Relaxed structures from a DFT study of these cases:
- tetrakis(dimethylamido)hafnium adsorbed on a full inhibitor layer of iodoethane (bound by EtI → C2H5* + I*; 1.7 per nm²) on amorphous HfO2 with 6.7 OH per nm²
- the reaction O-H* + Hf(NMe2)4 → O-Hf(NMe2)3* + HNMe2 (Hf(NMe2)4 = tetrakis(dimethylamido)hafnium) at a full inhibitor layer of iodoethane (bound by EtI → C2H5* + I*; 1.7 per nm²) on amorphous HfO2 with 6.7 OH per nm²
- the reaction Hf(NMe2)4 → HfC8H24N4(H)* (in which the surface's O-H bond parts, with what it took from the surface in brackets; Hf(NMe2)4 = tetrakis(dimethylamido)hafnium) at a full inhibitor layer of iodoethane (bound by EtI → C2H5* + I*; 1.7 per nm²) on amorphous HfO2 with 6.7 OH per nm²
- the reaction [I]* + Hf(NMe2)4 → NMe2* + [I]Hf(NMe2)3 (Hf(NMe2)4 = tetrakis(dimethylamido)hafnium) at a full inhibitor layer of iodoethane (bound by EtI → C2H5* + I*; 1.7 per nm²) on amorphous HfO2 with 6.7 OH per nm²
- tetrakis(dimethylamido)hafnium adsorbed on a full inhibitor layer of iodoethane (bound by EtI → C2H5* + I*; 1.7 per nm²), less one molecule per cell, on amorphous HfO2 with 6.7 OH per nm²
- the reaction O-H* + Hf(NMe2)4 → O-Hf(NMe2)3* + HNMe2 (Hf(NMe2)4 = tetrakis(dimethylamido)hafnium) at a full inhibitor layer of iodoethane (bound by EtI → C2H5* + I*; 1.7 per nm²), less one molecule per cell, on amorphous HfO2 with 6.7 OH per nm²
- the reaction [I]* + Hf(NMe2)4 → NMe2* + [I]Hf(NMe2)3 (Hf(NMe2)4 = tetrakis(dimethylamido)hafnium) at a full inhibitor layer of iodoethane (bound by EtI → C2H5* + I*; 1.7 per nm²), less one molecule per cell, on amorphous HfO2 with 6.7 OH per nm²
- the reaction Hf(NMe2)4 → HfC8H24N4(H)* (in which the surface's O-H bond parts, with what it took from the surface in brackets; Hf(NMe2)4 = tetrakis(dimethylamido)hafnium) at a full inhibitor layer of iodoethane (bound by EtI → C2H5* + I*; 1.7 per nm²), less one molecule per cell, on amorphous HfO2 with 6.7 OH per nm²

They can include metastable forms and reference structures, such as a clean host or a free molecule. Learned potentials proposed many of the starting structures, and made any amorphous part.

A slab (C10H43Hf29IN4O63), relaxed in r2SCAN+rVV10 with the first 49 atoms held:
150
Lattice="11.0452 0 0 -0.3012 10.8186 0 0 0 32.5" pbc="T T F"
H 3.936 6.808 6
O 4.147 7.473 6.655
H 0.503 1.544 7.021
H 2.618 3.776 7.005
O 1.034 0.885 7.479
O 1.971 3.436 7.627
H 6.892 8.544 7.691
O 1.544 9.102 7.869
O 9.528 8.735 8.066
Hf 3.057 7.979 8.209
H 4.377 10.627 8.22
O 2.018 6.307 8.3
O 4.565 9.685 8.312
O 6.901 8.257 8.61
Hf -0.088 9.996 8.559
O 10.165 4.413 8.75
Hf 2.333 1.742 8.914
O 4.261 1.958 8.916
Hf 1.026 4.792 8.981
H 6.879 6.044 8.958
O 9.872 0.572 9.287
O 6.962 5.309 9.578
O 7.571 2.533 9.751
Hf 8.725 8.243 9.782
O 1.72 0.124 9.932
Hf 5.617 9.168 10.042
O 1.548 3.061 10.13
Hf 8.717 4.309 10.109
O 3.958 7.954 10.117
Hf 5.618 2.347 10.356
O 9.403 6.454 10.389
O 10.53 9.066 10.431
O 5.564 0.263 10.567
Hf 8.797 1.012 10.78
O 7.66 9.826 10.836
O 0.983 5.385 10.872
O 5.046 4.194 10.951
O 6.887 7.56 10.973
O 9.74 2.813 11.216
Hf 6.206 5.764 11.69
O 1.466 8.172 11.661
Hf 0.733 10.249 11.7
Hf -0.152 6.857 11.828
Hf 0.517 3.438 11.92
O 7.726 4.499 11.956
O 4.279 2.079 12.061
O 6.846 1.814 12.203
Hf 3.387 7.977 12.179
O 5.192 9.052 12.168
O 9.992 0.18 12.228
O 1.013 1.502 12.351
O 4.174 6.129 12.355
O 10.272 5.044 12.575
O 2.79 10.189 12.578
Hf 5.199 0.295 12.657
Hf 4.024 3.951 12.792
O 9.382 8.11 12.81
Hf 7.352 8.706 12.793
O 2.053 4.083 13.152
O 6.745 6.877 13.462
Hf 7.438 3.153 13.594
O 5.774 4.319 13.62
O 6.705 10.464 13.579
O 0.445 9.895 13.715
O 0.399 6.864 13.897
Hf 10.759 1.059 13.959
O -0.078 3.154 14.178
O 8.835 1.752 14.287
O 3.003 8.1 14.252
O 4.48 0.037 14.566
Hf 10.244 5.146 14.553
O 3.808 2.786 14.728
Hf 10.136 8.581 14.726
Hf 2.236 10.088 14.741
O 8.276 4.715 14.806
H 5.578 5.091 15.012
O 7.872 8.686 14.957
O 1.514 1.222 15.059
O 6.498 1.899 15.065
Hf 1.833 3.334 15.086
Hf 7.921 0.235 15.303
O 3.225 5.203 15.262
O 9.588 10.479 15.276
Hf 7.479 6.609 15.365
Hf 1.903 6.821 15.374
O 9.51 6.806 15.579
O 0.748 5.034 15.803
Hf 4.74 1.543 15.902
O 5.734 5.521 15.909
O 0.96 8.622 15.858
O 3.31 0.068 16.688
H 8.983 3.161 16.669
H 10.683 1.637 16.899
H 5.534 9.954 16.88
O 6.022 10.789 16.888
O 2.505 3.357 17.076
Hf 4.073 4.912 17.065
H 7.349 2.886 17.234
O 2.948 6.749 17.21
H 2.607 0.335 17.289
N 8.66 1.183 17.361
C 8.391 2.634 17.429
O 5.048 3.023 17.396
O 7.327 7.086 17.367
H 10.444 0.036 17.574
C 10.099 1.065 17.637
H 9.001 8.276 17.554
H 1.954 3.464 17.863
H 9.698 5.935 18.04
H 6.32 6.379 18.05
H 2.671 7.062 18.078
C 8.365 7.626 18.173
H 5.469 2.712 18.252
H 4.824 8.147 18.315
H 4.188 9.793 18.272
H 8.689 3.053 18.402
O 5.527 5.785 18.427
H 10.34 1.47 18.629
C 9.206 6.536 18.807
H 7.909 8.258 18.94
C 4.656 9.049 18.918
Hf 7.23 0.39 18.957
H 5.197 6.097 19.278
H 9.759 9.756 19.323
H 8.58 5.882 19.419
H 9.98 6.965 19.448
N 5.876 9.531 19.545
H 4.256 0.717 19.618
N 6.018 1.886 19.699
H 3.904 8.789 19.679
I 2.752 5.007 19.94
H 4.007 2.395 20.132
H 5.972 3.963 20.123
C 4.683 1.536 20.198
H 7.583 3.229 20.18
C 9.583 10.165 20.318
N 8.678 0.147 20.362
C 6.528 3.062 20.404
H 6.329 7.613 20.351
H 10.471 10.749 20.599
C 6.2 8.665 20.663
H 9.518 9.318 21.018
H 7.125 8.972 21.147
H 4.723 1.217 21.249
H 5.397 8.668 21.414
H 6.429 2.942 21.49
C 8.442 0.612 21.72
H 7.469 1.095 21.812
H 9.21 1.33 22.04
H 8.16 10.593 22.432

A slab (C10H43Hf29IN4O63), relaxed in r2SCAN+rVV10 with the first 49 atoms held:
150
Lattice="11.0452 0 0 -0.3012 10.8186 0 0 0 32.5" pbc="T T F"
H 3.936 6.808 6
O 4.147 7.473 6.655
H 0.503 1.544 7.021
H 2.618 3.776 7.005
O 1.034 0.885 7.479
O 1.971 3.436 7.627
H 6.892 8.544 7.691
O 1.544 9.102 7.869
O 9.528 8.735 8.066
Hf 3.057 7.979 8.209
H 4.377 10.627 8.22
O 2.018 6.307 8.3
O 4.565 9.685 8.312
O 6.901 8.257 8.61
Hf -0.088 9.996 8.559
O 10.165 4.413 8.75
Hf 2.333 1.742 8.914
O 4.261 1.958 8.916
Hf 1.026 4.792 8.981
H 6.879 6.044 8.958
O 9.872 0.572 9.287
O 6.962 5.309 9.578
O 7.571 2.533 9.751
Hf 8.725 8.243 9.782
O 1.72 0.124 9.932
Hf 5.617 9.168 10.042
O 1.548 3.061 10.13
Hf 8.717 4.309 10.109
O 3.958 7.954 10.117
Hf 5.618 2.347 10.356
O 9.403 6.454 10.389
O 10.53 9.066 10.431
O 5.564 0.263 10.567
Hf 8.797 1.012 10.78
O 7.66 9.826 10.836
O 0.983 5.385 10.872
O 5.046 4.194 10.951
O 6.887 7.56 10.973
O 9.74 2.813 11.216
Hf 6.206 5.764 11.69
O 1.466 8.172 11.661
Hf 0.733 10.249 11.7
Hf -0.152 6.857 11.828
Hf 0.517 3.438 11.92
O 7.726 4.499 11.956
O 4.279 2.079 12.061
O 6.846 1.814 12.203
Hf 3.387 7.977 12.179
O 5.192 9.052 12.168
O 9.978 0.182 12.239
O 4.174 6.133 12.349
O 1.005 1.496 12.362
O 10.276 5.043 12.578
O 2.777 10.188 12.578
Hf 5.207 0.306 12.662
Hf 4.032 3.95 12.811
O 9.383 8.112 12.828
Hf 7.36 8.707 12.793
O 2.057 4.063 13.149
O 6.767 6.866 13.448
Hf 7.455 3.161 13.569
O 5.79 4.346 13.607
O 6.718 10.458 13.59
O 0.433 9.897 13.723
O 0.403 6.856 13.902
Hf 10.746 1.054 13.973
O -0.067 3.151 14.181
O 8.838 1.777 14.303
O 2.999 8.107 14.255
O 4.463 0.029 14.557
Hf 10.269 5.144 14.558
Hf 2.233 10.079 14.741
O 3.821 2.777 14.752
O 8.29 4.736 14.777
Hf 10.133 8.594 14.751
O 6.469 1.926 14.95
H 5.589 5.126 14.959
O 7.859 8.648 14.988
O 1.505 1.21 15.092
Hf 1.857 3.316 15.086
O 3.247 5.235 15.193
Hf 7.866 0.278 15.319
Hf 7.5 6.591 15.325
O 9.557 10.483 15.307
Hf 1.906 6.813 15.373
O 9.528 6.805 15.606
O 0.773 5.018 15.808
Hf 4.798 1.484 15.917
O 5.743 5.556 15.862
O 0.957 8.625 15.86
H 9.324 3.126 16.499
O 3.305 0.08 16.752
O 6.375 0.184 16.835
H 7.617 3.076 16.902
Hf 4.103 4.919 17.006
H 10.806 1.565 17.076
O 2.56 3.37 17.083
H 2.54 0.467 17.193
O 2.871 6.671 17.243
C 8.607 2.788 17.257
N 8.733 1.332 17.435
O 5.114 3.04 17.351
O 7.386 6.753 17.457
H 10.361 0.012 17.743
C 10.13 1.073 17.79
H 8.89 8.076 17.828
H 2.007 3.55 17.861
H 9.889 5.791 17.927
H 5.658 8.653 17.858
H 5.821 3.048 18.023
H 6.552 6.309 17.969
H 2.481 6.768 18.127
H 8.827 3.338 18.18
H 4.193 10.42 18.314
O 5.416 5.695 18.433
C 8.379 7.266 18.354
Hf 7.133 0.505 18.689
H 4.209 8.106 18.705
H 10.381 1.452 18.793
C 9.362 6.206 18.788
C 5.112 8.71 18.799
N 4.778 10.117 19.102
H 7.857 7.707 19.206
H 9.831 9.479 19.173
H 8.851 5.399 19.316
H 5.043 5.865 19.304
H 10.109 6.627 19.463
H 5.728 8.307 19.604
N 6.515 2.146 19.736
H 4.41 2.3 19.705
I 2.41 5.032 20.019
N 8.027 10.244 19.958
C 9.335 9.649 20.124
H 8.596 2.282 20.158
H 3.054 9.509 20.179
C 5.263 2.606 20.309
C 3.926 10.16 20.305
H 5.23 3.699 20.36
H 7.691 3.782 20.388
H 3.892 0.357 20.496
C 7.637 2.692 20.498
H 9.275 8.685 20.647
H 9.984 10.299 20.73
H 6.738 0.049 21.23
H 4.487 9.804 21.169
H 5.127 2.231 21.335
C 7.372 10.295 21.263
H 7.542 2.469 21.569
H 7.125 9.288 21.631
H 8.011 10.777 22.015

A slab (C8H36Hf29IN3O63), relaxed in r2SCAN+rVV10 with the first 49 atoms held:
140
Lattice="11.0452 0 0 -0.3012 10.8186 0 0 0 32.5" pbc="T T F"
H 3.936 6.808 6
O 4.147 7.473 6.655
H 0.503 1.544 7.021
H 2.618 3.776 7.005
O 1.034 0.885 7.479
O 1.971 3.436 7.627
H 6.892 8.544 7.691
O 1.544 9.102 7.869
O 9.528 8.735 8.066
Hf 3.057 7.979 8.209
H 4.377 10.627 8.22
O 2.018 6.307 8.3
O 4.565 9.685 8.312
O 6.901 8.257 8.61
Hf -0.088 9.996 8.559
O 10.165 4.413 8.75
Hf 2.333 1.742 8.914
O 4.261 1.958 8.916
Hf 1.026 4.792 8.981
H 6.879 6.044 8.958
O 9.872 0.572 9.287
O 6.962 5.309 9.578
O 7.571 2.533 9.751
Hf 8.725 8.243 9.782
O 1.72 0.124 9.932
Hf 5.617 9.168 10.042
O 1.548 3.061 10.13
Hf 8.717 4.309 10.109
O 3.958 7.954 10.117
Hf 5.618 2.347 10.356
O 9.403 6.454 10.389
O 10.53 9.066 10.431
O 5.564 0.263 10.567
Hf 8.797 1.012 10.78
O 7.66 9.826 10.836
O 0.983 5.385 10.872
O 5.046 4.194 10.951
O 6.887 7.56 10.973
O 9.74 2.813 11.216
Hf 6.206 5.764 11.69
O 1.466 8.172 11.661
Hf 0.733 10.249 11.7
Hf -0.152 6.857 11.828
Hf 0.517 3.438 11.92
O 7.726 4.499 11.956
O 4.279 2.079 12.061
O 6.846 1.814 12.203
Hf 3.387 7.977 12.179
O 5.192 9.052 12.168
O 9.964 0.186 12.257
O 0.998 1.496 12.36
O 4.178 6.134 12.357
O 10.274 5.044 12.583
O 2.783 10.201 12.58
Hf 5.172 0.31 12.662
Hf 4.032 3.948 12.813
O 9.397 8.116 12.82
Hf 7.376 8.685 12.757
O 2.059 4.07 13.155
O 6.785 6.858 13.446
O 6.724 10.454 13.494
Hf 7.443 3.157 13.582
O 5.789 4.347 13.613
O 0.437 9.909 13.73
O 0.406 6.859 13.906
Hf 10.752 1.064 13.99
O -0.071 3.156 14.186
O 2.995 8.103 14.247
O 8.826 1.762 14.346
Hf 10.263 5.149 14.564
O 4.198 10.813 14.577
O 3.817 2.751 14.727
O 8.288 4.725 14.83
Hf 10.151 8.612 14.754
Hf 2.248 10.084 14.764
O 6.432 1.869 14.874
O 7.851 8.699 14.939
H 5.567 5.17 14.986
O 1.499 1.217 15.094
Hf 1.861 3.323 15.101
Hf 7.834 0.181 15.184
O 3.244 5.207 15.252
Hf 7.494 6.611 15.337
Hf 1.922 6.806 15.378
O 9.558 10.505 15.357
O 9.518 6.83 15.588
O 0.763 5.023 15.817
Hf 4.793 1.51 15.924
O 5.739 5.606 15.875
O 0.963 8.627 15.862
O 3.342 0.063 16.703
H 10.181 2.073 16.842
O 6.565 0.287 16.854
O 2.59 3.337 17.073
Hf 4.127 4.936 17.079
O 2.93 6.739 17.223
H 2.649 0.341 17.31
O 5.166 3.071 17.322
O 7.384 6.981 17.442
H 8.674 2.726 17.502
H 10.734 10.71 17.706
C 9.593 2.181 17.766
H 9.117 8.005 17.818
H 2.076 3.41 17.891
H 9.713 5.591 17.854
H 6.544 6.485 17.957
H 5.769 2.899 18.095
H 2.673 7.077 18.086
C 8.471 7.289 18.332
N 9.293 0.883 18.355
O 5.493 5.81 18.398
H 10.165 2.817 18.456
C 10.498 0.126 18.635
Hf 7.337 0.483 18.665
C 9.243 6.051 18.725
H 5.204 8.58 18.941
H 9.95 10.002 19.129
H 8.579 5.326 19.198
H 8.051 7.794 19.204
H 0.128 0.688 19.295
H 5.173 5.969 19.291
H 10.035 6.305 19.434
H 4.725 0.848 19.506
N 6.444 2.086 19.589
C 5.66 8.718 19.924
N 6.69 9.728 19.872
H 4.404 2.5 20.034
H 8.049 3.355 20.047
I 2.707 4.896 19.959
C 5.13 1.682 20.099
H 6.071 7.748 20.243
H 6.451 4.082 20.294
C 7.03 3.155 20.381
H 4.871 8.979 20.644
H 5.183 1.349 21.144
C 7.387 9.888 21.138
H 8.092 10.732 21.095
H 7.07 2.887 21.446
H 7.981 8.998 21.393
H 6.695 10.081 21.969

A slab (C2H19Hf28IO63), relaxed in r2SCAN+rVV10 with the first 49 atoms held:
113
Lattice="11.0452 0 0 -0.3012 10.8186 0 0 0 27.5" pbc="T T F"
H 3.936 6.808 6
O 4.147 7.473 6.655
H 0.503 1.544 7.021
H 2.618 3.776 7.005
O 1.034 0.885 7.479
O 1.971 3.436 7.627
H 6.892 8.544 7.691
O 1.544 9.102 7.869
O 9.528 8.735 8.066
Hf 3.057 7.979 8.209
H 4.377 10.627 8.22
O 2.018 6.307 8.3
O 4.565 9.685 8.312
O 6.901 8.257 8.61
Hf -0.088 9.996 8.559
O 10.165 4.413 8.75
Hf 2.333 1.742 8.914
O 4.261 1.958 8.916
Hf 1.026 4.792 8.981
H 6.879 6.044 8.958
O 9.872 0.572 9.287
O 6.962 5.309 9.578
O 7.571 2.533 9.751
Hf 8.725 8.243 9.782
O 1.72 0.124 9.932
Hf 5.617 9.168 10.042
O 1.548 3.061 10.13
Hf 8.717 4.309 10.109
O 3.958 7.954 10.117
Hf 5.618 2.347 10.356
O 9.403 6.454 10.389
O 10.53 9.066 10.431
O 5.564 0.263 10.567
Hf 8.797 1.012 10.78
O 7.66 9.826 10.836
O 0.983 5.385 10.872
O 5.046 4.194 10.951
O 6.887 7.56 10.973
O 9.74 2.813 11.215
Hf 6.206 5.764 11.69
O 1.466 8.172 11.661
Hf 0.733 10.249 11.7
Hf -0.152 6.857 11.828
Hf 0.517 3.438 11.92
O 7.726 4.499 11.956
O 4.279 2.079 12.061
O 6.846 1.814 12.203
Hf 3.387 7.977 12.179
O 5.192 9.052 12.168
O 9.968 0.183 12.261
O 1.003 1.496 12.36
O 4.175 6.137 12.354
O 10.282 5.045 12.602
O 2.785 10.19 12.573
Hf 5.148 0.308 12.65
Hf 4.035 3.945 12.803
O 9.409 8.114 12.817
Hf 7.378 8.693 12.752
O 2.057 4.09 13.152
O 6.783 6.88 13.451
O 6.7 10.465 13.494
Hf 7.435 3.165 13.597
O 5.788 4.37 13.612
O 0.439 9.911 13.735
O 0.417 6.853 13.92
Hf 10.755 1.065 13.994
O -0.053 3.148 14.189
O 8.829 1.768 14.31
O 3.01 8.099 14.256
O 4.463 0.09 14.56
O 3.831 2.749 14.603
Hf 10.273 5.14 14.589
O 8.297 4.726 14.846
Hf 10.15 8.623 14.756
Hf 2.252 10.096 14.763
O 7.886 8.732 14.897
O 6.469 1.92 14.996
H 5.604 5.165 14.997
O 1.526 1.211 15.086
Hf 1.892 3.312 15.067
Hf 7.825 0.198 15.16
O 3.244 5.175 15.3
Hf 7.507 6.661 15.354
Hf 1.923 6.823 15.386
O 9.56 10.528 15.378
O 9.535 6.84 15.604
O 0.8 4.984 15.833
O 5.762 5.621 15.883
O 0.977 8.624 15.868
Hf 4.719 1.575 15.952
O 6.421 0.152 16.728
O 3.079 10.814 16.704
O 2.946 3.041 16.95
H 6.352 3.387 17.146
Hf 4.158 4.948 17.068
O 5.408 3.206 17.205
O 2.964 6.759 17.219
H 5.861 10.156 17.172
O 7.248 7.297 17.304
H 2.722 0.141 17.39
H 8.677 8.776 17.471
H 2.558 2.935 17.835
H 6.292 6.6 18.017
H 2.758 7.164 18.065
C 8.117 8.081 18.112
H 9.707 6.634 18.234
O 5.517 5.975 18.399
H 7.506 8.695 18.786
C 9.074 7.215 18.906
H 5.33 6.065 19.338
H 9.717 7.834 19.536
H 8.527 6.527 19.554
I 2.928 4.573 19.803

A slab (C10H43Hf29IN4O63), relaxed in r2SCAN+rVV10 with the first 49 atoms held:
150
Lattice="11.0452 0 0 -0.3012 10.8186 0 0 0 32.5" pbc="T T F"
H 3.936 6.808 6
O 4.147 7.473 6.655
H 0.503 1.544 7.021
H 2.618 3.776 7.005
O 1.034 0.885 7.479
O 1.971 3.436 7.627
H 6.892 8.544 7.691
O 1.544 9.102 7.869
O 9.528 8.735 8.066
Hf 3.057 7.979 8.209
H 4.377 10.627 8.22
O 2.018 6.307 8.3
O 4.565 9.685 8.312
O 6.901 8.257 8.61
Hf -0.088 9.996 8.559
O 10.165 4.413 8.75
Hf 2.333 1.742 8.914
O 4.261 1.958 8.916
Hf 1.026 4.792 8.981
H 6.879 6.044 8.958
O 9.872 0.572 9.287
O 6.962 5.309 9.578
O 7.571 2.533 9.751
Hf 8.725 8.243 9.782
O 1.72 0.124 9.932
Hf 5.617 9.168 10.042
O 1.548 3.061 10.13
Hf 8.717 4.309 10.109
O 3.958 7.954 10.117
Hf 5.618 2.347 10.356
O 9.403 6.454 10.389
O 10.53 9.066 10.431
O 5.564 0.263 10.567
Hf 8.797 1.012 10.78
O 7.66 9.826 10.836
O 0.983 5.385 10.872
O 5.046 4.194 10.951
O 6.887 7.56 10.973
O 9.74 2.813 11.216
Hf 6.206 5.764 11.69
O 1.466 8.172 11.661
Hf 0.733 10.249 11.7
Hf -0.152 6.857 11.828
Hf 0.517 3.438 11.92
O 7.726 4.499 11.956
O 4.279 2.079 12.061
O 6.846 1.814 12.203
Hf 3.387 7.977 12.179
O 5.192 9.052 12.168
O 9.97 0.183 12.258
O 1.006 1.494 12.357
O 4.176 6.14 12.353
Hf 5.151 0.309 12.65
O 10.281 5.048 12.601
O 2.786 10.188 12.577
Hf 4.036 3.95 12.797
O 9.411 8.112 12.818
Hf 7.376 8.689 12.758
O 2.06 4.087 13.141
O 6.775 6.88 13.453
O 6.698 10.465 13.5
Hf 7.44 3.166 13.595
O 5.793 4.372 13.604
O 0.438 9.911 13.735
O 0.424 6.85 13.926
Hf 10.754 1.064 13.99
O -0.053 3.147 14.174
O 8.828 1.765 14.308
O 3.006 8.1 14.267
O 4.466 0.096 14.562
O 3.844 2.762 14.592
Hf 10.273 5.138 14.587
Hf 10.148 8.624 14.758
Hf 2.254 10.092 14.757
O 8.304 4.712 14.852
O 7.885 8.728 14.898
O 6.472 1.936 15.009
H 5.63 5.115 14.971
O 1.525 1.219 15.079
Hf 1.894 3.313 15.05
Hf 7.824 0.201 15.165
O 3.242 5.195 15.274
Hf 7.507 6.655 15.366
Hf 1.913 6.822 15.405
O 9.557 10.53 15.376
O 9.536 6.837 15.596
O 0.798 4.967 15.834
O 5.776 5.562 15.871
O 0.975 8.633 15.873
Hf 4.712 1.583 15.95
O 3.364 0.016 16.695
O 6.428 0.171 16.743
O 2.978 3.011 16.911
Hf 4.177 4.959 17.041
H 6.358 3.36 17.138
H 5.893 10.187 17.223
O 5.42 3.181 17.276
O 2.895 6.67 17.267
O 7.24 7.254 17.295
H 8.515 8.88 17.303
H 2.691 0.174 17.363
H 2.573 2.865 17.781
C 8.061 8.166 18.006
H 6.075 6.475 18.095
H 9.763 6.852 18.135
H 2.86 7.1 18.132
H 3.342 9.082 18.431
O 5.319 5.946 18.495
H 5.007 8.496 18.451
H 7.428 8.752 18.682
C 9.15 7.467 18.795
H 7.55 4.839 18.953
C 4.199 8.872 19.087
H 9.8 8.203 19.275
H 7.862 3.147 19.432
H 4.507 9.85 19.5
H 5.582 3.722 19.625
H 8.706 6.842 19.569
C 7.54 4.135 19.784
I 2.667 4.358 19.768
N 3.878 7.922 20.133
H 1.867 8.565 20.261
N 6.188 4.075 20.365
H 8.25 4.477 20.536
Hf 5.015 6.267 20.629
H 6.292 9.192 20.599
C 2.745 8.399 20.906
H 7.999 8.899 20.982
H 6.568 2.133 21.156
N 6.717 7.235 21.242
C 6.964 8.66 21.271
H 2.963 9.357 21.404
C 6.132 3.093 21.459
H 2.467 7.669 21.667
H 5.096 2.938 21.751
H 8.655 6.617 21.863
C 7.602 6.572 22.182
H 6.683 3.467 22.322
H 7.331 5.523 22.309
H 6.818 9.069 22.285
H 3.351 3.951 22.506
N 4.283 5.841 22.517
H 5.011 7.765 23.034
C 3.545 4.787 23.175
H 7.546 7.042 23.176
H 2.569 5.145 23.54
C 4.505 6.909 23.485
H 3.55 7.272 23.894
H 4.092 4.407 24.052
H 5.11 6.566 24.338

A slab (C2H19Hf28IO63), relaxed in r2SCAN+rVV10 with the first 49 atoms held:
113
Lattice="11.0452 0 0 -0.3012 10.8186 0 0 0 27.5" pbc="T T F"
H 3.936 6.808 6
O 4.147 7.473 6.655
H 0.503 1.544 7.021
H 2.618 3.776 7.005
O 1.034 0.885 7.479
O 1.971 3.436 7.627
H 6.892 8.544 7.691
O 1.544 9.102 7.869
O 9.528 8.735 8.066
Hf 3.057 7.979 8.209
H 4.377 10.627 8.22
O 2.018 6.307 8.3
O 4.565 9.685 8.312
O 6.901 8.257 8.61
Hf -0.088 9.996 8.559
O 10.165 4.413 8.75
Hf 2.333 1.742 8.914
O 4.261 1.958 8.916
Hf 1.026 4.792 8.981
H 6.879 6.044 8.958
O 9.872 0.572 9.287
O 6.962 5.309 9.578
O 7.571 2.533 9.751
Hf 8.725 8.243 9.782
O 1.72 0.124 9.932
Hf 5.617 9.168 10.042
O 1.548 3.061 10.13
Hf 8.717 4.309 10.109
O 3.958 7.954 10.117
Hf 5.618 2.347 10.356
O 9.403 6.454 10.389
O 10.53 9.066 10.431
O 5.564 0.263 10.567
Hf 8.797 1.012 10.78
O 7.66 9.826 10.836
O 0.983 5.385 10.872
O 5.046 4.194 10.951
O 6.887 7.56 10.973
O 9.74 2.813 11.215
Hf 6.206 5.764 11.69
O 1.466 8.172 11.661
Hf 0.733 10.249 11.7
Hf -0.152 6.857 11.828
Hf 0.517 3.438 11.92
O 7.726 4.499 11.956
O 4.279 2.079 12.061
O 6.846 1.814 12.203
Hf 3.387 7.977 12.179
O 5.192 9.052 12.168
O 9.968 0.184 12.261
O 1.004 1.496 12.36
O 4.176 6.139 12.356
O 10.281 5.046 12.602
O 2.784 10.189 12.575
Hf 5.152 0.309 12.65
Hf 4.035 3.945 12.802
O 9.41 8.114 12.819
Hf 7.379 8.692 12.753
O 2.057 4.09 13.152
O 6.785 6.879 13.45
O 6.702 10.463 13.495
Hf 7.434 3.167 13.596
O 5.788 4.37 13.612
O 0.438 9.911 13.736
O 0.419 6.851 13.92
Hf 10.755 1.065 13.993
O -0.053 3.148 14.185
O 8.828 1.769 14.31
O 3.009 8.099 14.257
O 4.464 0.092 14.558
O 3.829 2.749 14.601
Hf 10.273 5.139 14.588
O 8.298 4.725 14.847
Hf 10.151 8.625 14.759
Hf 2.255 10.094 14.76
O 7.884 8.729 14.902
O 6.468 1.921 14.995
H 5.602 5.172 14.996
O 1.526 1.212 15.087
Hf 1.892 3.31 15.067
Hf 7.825 0.2 15.161
O 3.245 5.177 15.3
Hf 7.51 6.661 15.353
Hf 1.921 6.822 15.385
O 9.557 10.529 15.377
O 9.537 6.84 15.601
O 0.799 4.98 15.834
O 5.76 5.626 15.882
O 0.975 8.622 15.867
Hf 4.717 1.577 15.952
O 6.424 0.157 16.731
O 3.081 10.811 16.701
O 2.948 3.041 16.949
H 6.354 3.39 17.127
Hf 4.157 4.951 17.068
O 5.411 3.21 17.199
O 2.953 6.753 17.223
H 5.875 10.163 17.185
O 7.254 7.28 17.312
H 2.72 0.136 17.384
H 8.643 8.795 17.488
H 2.56 2.934 17.833
H 6.302 6.599 18.012
H 2.755 7.169 18.065
C 8.114 8.071 18.124
H 9.732 6.658 18.192
O 5.507 5.989 18.395
H 7.493 8.655 18.817
C 9.104 7.216 18.887
H 5.348 6.043 19.341
H 8.584 6.507 19.533
H 9.749 7.836 19.513
I 2.935 4.558 19.811
